Relaxed surfaces of KSe45Sc30 (C2/m)

Miller indices refer to the conventional cell with roughly a = 20.1 Å, b = 11.6 Å, c = 17.5 Å, beta = 97.3°. A slab's termination, or an adsorbate's site, needn't be the most stable one. Unless it was free, the lattice is the bulk crystal's, which may come from another functional.

A (001) slab (2 K, 60 Sc and 90 Se atoms), relaxed in r2SCAN:
152
Lattice="11.5897 0 0 -0.1075 20.1357 0 0 0 32.9501" pbc="T T F"
K 11.588 0.002 7.935
Se 5.774 1.121 10.243
Se 3.831 4.458 10.237
Se 11.549 4.457 10.242
Se 5.737 7.829 10.229
Se 9.608 7.814 10.231
Se 3.795 11.174 10.228
Se 11.514 11.184 10.231
Se 5.701 14.546 10.232
Se 9.573 14.533 10.235
Se 3.748 17.895 10.243
Se 1.916 1.112 10.285
Se 9.64 1.106 10.26
Se 7.69 4.463 10.273
Se 1.878 7.818 10.27
Se 7.655 11.181 10.268
Se 1.84 14.54 10.27
Se 7.627 17.902 10.278
Se 11.478 17.896 10.259
Sc 7.686 2.241 11.614
Sc 3.869 2.256 11.616
Sc 11.564 2.269 11.642
Sc 1.901 5.581 11.592
Sc 5.748 5.612 11.586
Sc 9.622 5.6 11.599
Sc 3.813 8.949 11.59
Sc 7.675 8.931 11.58
Sc 11.524 8.955 11.581
Sc 1.865 12.279 11.579
Sc 5.711 12.309 11.581
Sc 9.589 12.295 11.592
Sc 7.636 15.636 11.589
Sc 11.488 15.629 11.606
Sc 3.779 15.65 11.601
Sc 1.847 18.99 11.642
Sc 5.675 19.024 11.6
Sc 9.531 19.002 11.658
Se 1.898 3.407 13.35
Se 3.866 6.665 13.346
Se 7.672 6.767 13.342
Se 9.645 10.023 13.342
Se 1.86 10.125 13.341
Se 3.832 13.382 13.342
Se 7.637 13.483 13.345
Se 9.612 16.737 13.348
Se 7.707 0.059 13.352
Se 5.738 3.333 13.362
Se 9.671 3.312 13.356
Se 11.51 6.682 13.354
Se 5.697 10.042 13.35
Se 11.475 13.399 13.352
Se 1.821 16.83 13.355
Se 5.661 16.758 13.353
Se 3.794 20.097 13.352
Se 11.441 20.112 13.367
Sc 5.762 1.137 14.948
Sc 9.654 1.09 14.945
Sc 3.84 4.45 14.936
Sc 11.539 4.497 14.936
Sc 5.727 7.849 14.918
Sc 9.617 7.8 14.919
Sc 3.806 11.155 14.916
Sc 11.506 11.199 14.917
Sc 9.581 14.507 14.928
Sc 5.691 14.558 14.921
Sc 3.774 17.864 14.938
Sc 11.469 17.914 14.943
Se 3.836 2.23 16.48
Se 7.743 2.154 16.483
Se 11.519 2.309 16.48
Se 1.93 5.508 16.479
Se 9.614 5.585 16.475
Se 5.708 5.662 16.471
Se 3.802 8.94 16.47
Se 7.709 8.861 16.47
Se 11.485 9.016 16.467
Se 1.897 12.22 16.469
Se 9.58 12.297 16.47
Se 5.667 12.375 16.47
Se 7.674 15.578 16.47
Se 3.765 15.653 16.475
Se 11.446 15.727 16.48
Se 1.863 18.931 16.48
Se 9.54 19.009 16.48
Se 5.634 19.086 16.482
Sc 3.832 0.015 18.034
Sc 1.911 3.321 18.032
Sc 9.611 3.37 18.031
Sc 3.798 6.72 18.014
Sc 7.689 6.673 18.015
Sc 1.877 10.033 18.003
Sc 9.574 10.08 18.005
Sc 3.757 13.441 18.013
Sc 7.651 13.392 18.007
Sc 1.839 16.748 18.029
Sc 9.54 16.799 18.022
Sc 7.615 20.107 18.034
Se 5.779 1.045 19.609
Se 1.941 1.128 19.6
Se 9.583 1.147 19.608
Se 11.556 4.403 19.608
Se 3.773 4.505 19.605
Se 7.718 4.488 19.596
Se 1.901 7.837 19.588
Se 5.74 7.763 19.601
Se 9.557 7.858 19.594
Se 11.521 11.111 19.598
Se 3.737 11.209 19.598
Se 7.68 11.193 19.583
Se 1.87 14.547 19.597
Se 5.709 14.476 19.595
Se 9.509 14.569 19.602
Se 11.484 17.823 19.605
Se 3.699 17.924 19.608
Se 7.646 17.907 19.598
Sc -0.048 8.929 21.337
Sc 3.769 8.914 21.334
Sc 7.664 8.901 21.309
Sc 5.683 12.315 21.308
Sc 9.589 12.304 21.293
Sc 3.751 15.655 21.35
Sc 7.632 15.677 21.344
Sc 3.826 2.221 21.36
Sc 7.704 2.215 21.369
Sc 11.553 2.239 21.37
Sc 1.89 5.558 21.364
Sc 5.737 5.589 21.358
Sc 9.606 5.569 21.351
Sc 1.856 12.282 21.35
Sc 11.484 15.67 21.361
Sc 1.82 18.997 21.369
Sc 5.666 19.026 21.371
Sc 9.531 19.01 21.358
Se 1.902 3.341 22.721
Se 5.761 3.352 22.68
Se 9.62 3.356 22.719
Se 3.808 6.712 22.713
Se 7.679 6.713 22.708
Se 11.538 6.707 22.677
Se 1.865 10.049 22.708
Se 5.722 10.058 22.665
Se 9.588 10.064 22.69
Se 3.782 13.411 22.707
Se 7.642 13.409 22.692
Se 11.493 13.403 22.672
Se 1.829 16.759 22.718
Se 5.69 16.766 22.68
Se 9.547 16.773 22.715
Se 3.735 20.132 22.722
Se 7.607 20.121 22.72
Se 11.466 20.125 22.682
K 7.64 11.168 25.015

A (001) slab (1 K, 30 Sc and 45 Se atoms), relaxed in r2SCAN with the first 30 atoms held:
76
Lattice="11.5897 0 0 -5.7411 10.0678 0 0 0 30.499" pbc="T T F"
Se 3.884 0.059 13.347
Se 1.917 3.314 13.35
Se -1.898 3.411 13.346
Se 0.081 6.685 13.35
Se 7.722 6.665 13.347
Se 3.919 6.761 13.35
Se 1.945 10.026 13.346
Se 5.854 3.332 13.355
Se -5.698 10.043 13.363
Sc 1.936 1.09 14.931
Sc 5.826 1.133 14.933
Sc 7.75 4.446 14.933
Sc 0.05 4.494 14.927
Sc 1.969 7.798 14.927
Sc 5.861 7.846 14.931
Se 3.847 2.154 16.477
Se 7.752 2.23 16.474
Se 0.073 2.309 16.475
Se -1.931 5.511 16.474
Se 1.976 5.585 16.475
Se 5.883 5.659 16.477
Se -3.8 8.94 16.476
Se 3.879 8.861 16.475
Se 0.105 9.016 16.474
Sc 7.756 0.012 18.019
Sc 9.681 3.324 18.019
Sc 1.982 3.372 18.024
Sc -3.799 6.724 18.018
Sc 3.901 6.676 18.024
Sc -1.874 10.037 18.018
K -5.735 10.065 7.995
Se 5.817 1.119 10.236
Se 0.041 4.461 10.237
Se 7.758 4.46 10.236
Se 1.994 7.823 10.237
Se 1.952 1.107 10.257
Se 9.673 1.114 10.278
Se 3.901 4.466 10.266
Se -1.887 7.829 10.269
Se 5.853 7.824 10.257
Sc 3.904 2.236 11.616
Sc 7.723 2.247 11.621
Sc 0.024 2.265 11.648
Sc -1.897 5.576 11.601
Sc 1.968 5.59 11.61
Sc 5.84 5.569 11.616
Sc 3.893 8.925 11.648
Sc 0.065 8.954 11.601
Sc -3.787 8.932 11.664
Se 5.811 1.042 19.581
Se 2.01 1.149 19.581
Se 9.647 1.128 19.569
Se 0.034 4.399 19.582
Se 3.871 4.484 19.574
Se 7.822 4.504 19.581
Se -1.907 7.841 19.57
Se 5.846 7.753 19.581
Se 2.044 7.859 19.582
Sc 7.767 2.221 21.345
Sc 1.989 5.577 21.348
Sc -3.787 8.933 21.345
Sc 0.038 2.241 21.355
Sc 3.885 2.212 21.356
Sc -1.892 5.57 21.355
Sc 5.851 5.597 21.356
Sc 3.92 8.925 21.355
Sc 0.073 8.953 21.355
Se -1.901 3.341 22.697
Se 5.83 3.346 22.655
Se 1.969 3.352 22.698
Se -3.807 6.709 22.698
Se 0.052 6.702 22.656
Se 3.912 6.697 22.698
Se -5.724 10.058 22.655
Se -1.865 10.052 22.698
Se 2.005 10.064 22.697

A (10-1) slab (3 K, 90 Sc and 135 Se atoms), relaxed in r2SCAN with the first 58 atoms held:
228
Lattice="11.6434 0 0 0 24.9199 0 0 0 36.9386" pbc="T T F"
Sc 3.906 12.975 15.812
Sc 7.737 12.975 15.812
Se 2.027 14.854 16.139
Se 5.822 14.854 16.138
Se 9.617 14.854 16.139
Sc 3.906 16.728 16.465
Sc 7.737 16.728 16.465
Se 5.822 18.602 16.84
Se 2.002 18.651 16.805
Se 9.642 18.651 16.805
Se 0 4.933 17.141
Se 3.89 4.911 17.107
Se 7.754 4.911 17.107
Sc 5.822 6.642 17.33
Sc 1.955 6.651 17.299
Sc 9.688 6.651 17.299
Sc 0 20.617 17.279
Sc 3.886 20.647 17.308
Sc 7.758 20.647 17.308
Se 1.934 22.386 17.487
Se 5.822 22.375 17.477
Se 9.71 22.386 17.487
Se 0 8.71 17.76
Se 3.825 8.659 17.803
Se 7.818 8.659 17.803
Sc 1.91 10.579 18.14
Sc 9.733 10.579 18.14
K 0 0 18.469
Se 0 12.46 18.469
Se 3.788 12.46 18.469
Se 7.855 12.46 18.469
Sc 1.91 14.341 18.799
Sc 9.733 14.341 18.799
Se 3.825 16.26 19.135
Se 7.818 16.26 19.135
Se 0 16.21 19.179
Se 1.934 2.534 19.452
Se 5.822 2.545 19.461
Se 9.71 2.534 19.452
Sc 3.886 4.273 19.631
Sc 7.758 4.273 19.631
Sc 1.955 18.269 19.64
Sc 5.822 18.278 19.608
Sc 9.688 18.269 19.64
Sc 0 4.303 19.66
Se 0 19.987 19.798
Se 3.89 20.009 19.831
Se 7.754 20.009 19.831
Se 2.002 6.269 20.133
Se 5.822 6.317 20.098
Se 9.642 6.269 20.133
Sc 3.906 8.192 20.474
Sc 7.737 8.192 20.474
Se 2.027 10.066 20.8
Se 5.822 10.066 20.8
Se 9.617 10.066 20.8
Sc 3.906 11.945 21.127
Sc 7.737 11.945 21.127
Se 0 14.659 7.777
Se 3.887 14.704 7.759
Se 7.757 14.704 7.759
Se 0 18.345 8.085
Sc 1.917 16.342 8.311
Sc 9.726 16.342 8.311
Sc 5.822 16.382 8.289
Se 3.788 18.272 8.478
Se 7.855 18.272 8.478
Se 0 22.023 8.737
Sc 1.874 20.124 9.011
Sc 9.769 20.124 9.011
Se 3.695 21.939 9.137
Se 7.949 21.939 9.137
Se 0 4.182 9.348
Se 3.769 0.756 9.708
Se 7.874 0.756 9.708
Sc 1.959 23.843 9.662
Sc 9.684 23.843 9.662
Se 0 0.68 9.766
Se 3.94 4.442 9.786
Se 7.703 4.442 9.786
Sc 5.822 2.764 10.066
Sc 1.998 2.86 10.137
Sc 9.646 2.86 10.137
Se 1.945 12.094 10.066
Se 5.822 12.134 10.096
Se 9.699 12.094 10.066
Sc 0 13.797 10.294
Sc 3.864 13.827 10.286
Sc 7.779 13.827 10.286
Se 1.979 15.833 10.856
Se 9.664 15.833 10.856
Se 5.822 15.887 10.851
Sc 3.907 17.808 11.187
Sc 7.736 17.808 11.187
K 5.822 6.62 11.386
Se 1.979 19.62 11.534
Se 5.822 19.629 11.492
Se 9.665 19.62 11.534
Sc 3.915 21.549 11.758
Sc 7.729 21.549 11.758
Se 1.961 23.399 12.196
Se 5.822 23.36 12.158
Se 9.682 23.399 12.196
Se 3.9 9.691 12.43
Se 7.744 9.691 12.43
Sc 3.851 0.59 12.492
Sc 7.793 0.59 12.492
Se 0 9.725 12.452
Sc 0 0.624 12.569
Se 5.822 2.272 12.638
Sc 1.951 11.432 12.618
Sc 9.692 11.432 12.618
Sc 5.822 11.459 12.641
Se 1.925 2.327 12.728
Se 9.719 2.327 12.728
Se 3.819 13.444 13.105
Se 7.825 13.444 13.105
Se 0 13.484 13.057
Sc 1.903 15.36 13.533
Sc 9.74 15.36 13.533
Se 0 17.229 13.834
Se 3.788 17.237 13.811
Se 7.855 17.237 13.811
Sc 1.919 19.14 14.188
Sc 9.725 19.14 14.188
Se 0 20.983 14.522
Se 3.816 21.043 14.47
Se 7.827 21.043 14.47
Se 1.938 7.313 14.771
Se 5.822 7.335 14.802
Se 9.705 7.313 14.771
Sc 5.822 23.09 14.942
Sc 0 9.046 14.975
Sc 3.855 9.055 14.984
Sc 7.788 9.055 14.984
Sc 1.986 23.081 14.955
Sc 9.657 23.081 14.955
Se 0 24.787 15.105
Se 3.888 24.822 15.08
Se 7.755 24.822 15.08
Se 5.822 11.113 15.411
Se 1.998 11.061 15.454
Se 9.646 11.061 15.454
Se 5.822 13.807 21.527
Se 1.998 13.859 21.484
Se 9.646 13.859 21.484
Se 0 0.133 21.834
Se 3.888 0.098 21.858
Se 7.755 0.098 21.858
Sc 1.986 1.839 21.983
Sc 5.822 1.83 21.996
Sc 9.657 1.839 21.983
Sc 0 15.874 21.963
Sc 3.855 15.865 21.954
Sc 7.788 15.865 21.954
Se 5.822 17.584 22.137
Se 1.938 17.607 22.168
Se 9.705 17.607 22.168
Se 0 3.937 22.417
Se 3.816 3.877 22.468
Se 7.827 3.877 22.468
Sc 1.919 5.78 22.75
Sc 9.725 5.78 22.75
Se 0 7.691 23.105
Se 3.788 7.683 23.127
Se 7.855 7.683 23.127
Sc 1.903 9.56 23.406
Sc 9.74 9.56 23.406
Se 3.819 11.476 23.834
Se 7.825 11.476 23.834
Se 0 11.436 23.882
Se 1.925 22.593 24.211
Se 9.719 22.593 24.211
Sc 1.951 13.488 24.321
Sc 5.822 13.461 24.297
Sc 9.692 13.488 24.321
Se 5.822 22.648 24.3
Sc 0 24.296 24.369
Sc 3.851 24.329 24.447
Sc 7.793 24.329 24.447
Se 0 15.195 24.486
Se 3.9 15.229 24.509
Se 7.744 15.229 24.509
Se 1.961 1.521 24.742
Se 9.682 1.521 24.742
Se 5.822 1.56 24.781
Sc 3.915 3.371 25.18
Sc 7.729 3.371 25.18
Se 1.979 5.3 25.405
Se 5.822 5.291 25.446
Se 9.665 5.3 25.405
K 5.822 18.3 25.553
Sc 3.907 7.112 25.751
Sc 7.736 7.112 25.751
Se 5.822 9.033 26.088
Se 1.979 9.087 26.082
Se 9.664 9.087 26.082
Sc 0 11.122 26.645
Sc 3.864 11.093 26.652
Sc 7.779 11.093 26.652
Se 5.822 12.786 26.843
Sc 1.998 22.059 26.802
Sc 9.646 22.059 26.802
Se 1.945 12.826 26.873
Se 9.699 12.826 26.873
Sc 5.822 22.156 26.873
Se 3.94 20.478 27.152
Se 7.703 20.478 27.152
Se 0 24.24 27.173
Se 3.769 24.163 27.231
Se 7.874 24.163 27.231
Sc 1.959 1.077 27.276
Sc 9.684 1.077 27.276
Se 0 20.738 27.591
Se 3.695 2.981 27.802
Se 7.949 2.981 27.802
Sc 1.874 4.796 27.927
Sc 9.769 4.796 27.927
Se 0 2.897 28.201
Se 3.788 6.648 28.46
Se 7.855 6.648 28.46
Sc 5.822 8.538 28.649
Sc 1.917 8.578 28.628
Sc 9.726 8.578 28.628
Se 0 6.575 28.854
Se 3.887 10.216 29.18
Se 7.757 10.216 29.18
Se 0 10.261 29.162

A (110) slab (2 K, 60 Sc and 90 Se atoms), relaxed in r2SCAN with the first 85 atoms held:
152
Lattice="11.5897 0 0 -1.8971 17.425 0 0 0 35.0553" pbc="T T F"
Sc 1.984 4.59 12.176
Sc 5.876 4.613 12.161
Sc 9.746 4.584 12.191
Se 5.921 9.46 12.42
Se 2.011 9.454 12.5
Se 9.695 9.452 12.575
Sc 2.005 14.285 12.803
Sc 5.902 14.301 12.79
Sc 9.733 14.337 12.824
Se 0.076 3.154 13.213
Se 3.935 3.204 13.224
Se 7.796 3.174 13.229
Sc 0.085 7.847 13.497
Sc 7.785 7.843 13.539
Se 3.908 12.491 13.797
Se 7.855 12.51 13.782
Se 0.067 12.503 13.881
K 5.849 0.637 14.175
Se 9.733 6.196 14.469
Se 1.945 6.189 14.568
Se 5.892 6.207 14.553
Sc 2.015 10.856 14.811
Sc 9.715 10.852 14.853
Se 2.004 15.525 15.121
Se 5.865 15.495 15.126
Se 9.724 15.545 15.137
Sc 0.067 4.362 15.526
Sc 7.795 4.413 15.547
Sc 3.898 4.397 15.56
Se 0.105 9.246 15.775
Se 3.879 9.238 15.93
Se 7.789 9.244 15.85
Sc 0.054 14.115 16.159
Sc 3.924 14.086 16.189
Sc 7.816 14.108 16.174
Se 1.992 2.944 16.572
Se 5.854 2.962 16.566
Se 9.706 2.981 16.569
Sc 5.861 7.633 16.845
Sc 1.969 7.625 16.893
Se 2.034 12.294 17.13
Se 9.687 12.287 17.148
Se 5.849 12.291 17.228
Se 3.919 5.986 17.828
Se 0.081 5.982 17.903
Se 7.722 5.977 17.923
Sc 3.901 10.645 18.208
Sc 7.791 10.642 18.16
Se 0.05 15.298 18.475
Se 3.911 15.33 18.474
Se 7.783 15.333 18.471
Sc 9.692 4.148 18.901
Sc 1.966 4.159 18.884
Sc 5.842 4.159 18.897
Se 5.883 9.037 19.125
Se 1.976 9.031 19.199
Se 9.659 9.025 19.273
Sc 1.986 13.903 19.513
Sc 5.849 13.914 19.497
Sc 9.699 13.903 19.501
Se 0.041 2.731 19.924
Se 7.758 2.728 19.926
Se 3.902 2.764 19.923
Sc 0.05 7.417 20.189
Sc 7.75 7.419 20.238
Se 3.87 12.08 20.495
Se 7.82 12.085 20.474
Se 0.032 12.076 20.57
Se 9.692 5.771 21.17
Se 1.917 5.768 21.268
Se 5.854 5.775 21.25
Sc 1.982 10.436 21.505
Sc 9.681 10.428 21.553
Se 1.96 15.118 21.825
Se 5.836 15.081 21.829
Se 9.687 15.099 21.832
Sc 3.897 3.947 22.239
Sc 0.028 3.976 22.209
Sc 7.725 3.954 22.224
Se 0.073 8.824 22.468
Se 7.752 8.818 22.547
Se 3.847 8.815 22.623
Sc 0.054 13.664 22.838
Sc 7.746 13.649 22.85
Sc 3.885 13.7 22.872
Se 9.748 6.039 7.448
Se 9.719 13.751 7.609
Se 2.121 13.956 7.601
Se 2.015 6.574 7.913
Se 5.896 6.593 7.916
Se 5.929 15.294 8.1
Se 0.283 9.837 8.45
Sc 2.203 11.466 8.38
Sc 9.753 11.269 8.491
Sc -0.024 5.053 8.902
Sc 7.921 5.07 8.91
Sc 3.954 5.07 9.021
Se 7.792 9.822 9.102
Se 3.955 9.74 9.157
Sc 0.107 14.034 9.426
Sc 7.756 14.249 9.447
Sc 4.052 14.389 9.475
Se 2 3.472 9.83
Se 5.9 3.47 9.832
Se 9.74 3.422 9.929
Sc 5.959 8.043 9.987
Sc 1.945 8.051 9.954
Se 5.848 12.663 10.56
Se 9.83 12.527 10.748
Se 2.053 12.593 10.693
Se 0.092 6.492 11.208
Se 3.932 6.524 11.214
Se 7.785 6.455 11.252
Sc 7.809 10.99 11.474
Se 0.094 15.608 11.48
Sc 3.945 10.948 11.58
Se 7.825 15.681 11.631
Se 3.939 15.734 11.707
Se 5.821 2.531 23.352
Se 1.922 2.61 23.445
Sc 5.822 7.322 23.472
Se 9.681 2.662 23.585
Sc 1.954 7.286 23.568
Se 1.987 11.828 23.8
Se 5.83 11.758 23.834
Se 9.673 11.779 23.843
K 9.681 17.344 24.125
Se 7.711 5.677 24.339
Se -0.071 5.765 24.296
Se 3.918 5.618 24.471
Sc 3.807 10.209 25.052
Sc 7.814 10.212 25.09
Se 0.029 14.855 25.124
Se 3.867 14.817 25.234
Se 7.776 14.815 25.22
Sc 5.712 3.895 25.561
Sc 2.014 4.09 25.618
Sc 9.65 4.282 25.632
Se 1.97 8.457 25.946
Se 5.809 8.533 25.894
Sc 5.791 13.2 26.026
Sc 1.877 13.198 26.138
Sc 9.79 13.189 26.147
Sc -0.011 7.026 26.549
Se 9.478 8.482 26.594
Sc 7.583 6.81 26.651
Se 3.82 2.998 26.947
Se 3.876 11.677 27.131
Se 7.742 11.718 27.132
Se 7.64 4.322 27.446
Se 0.04 4.538 27.443
Se 0.034 12.255 27.604
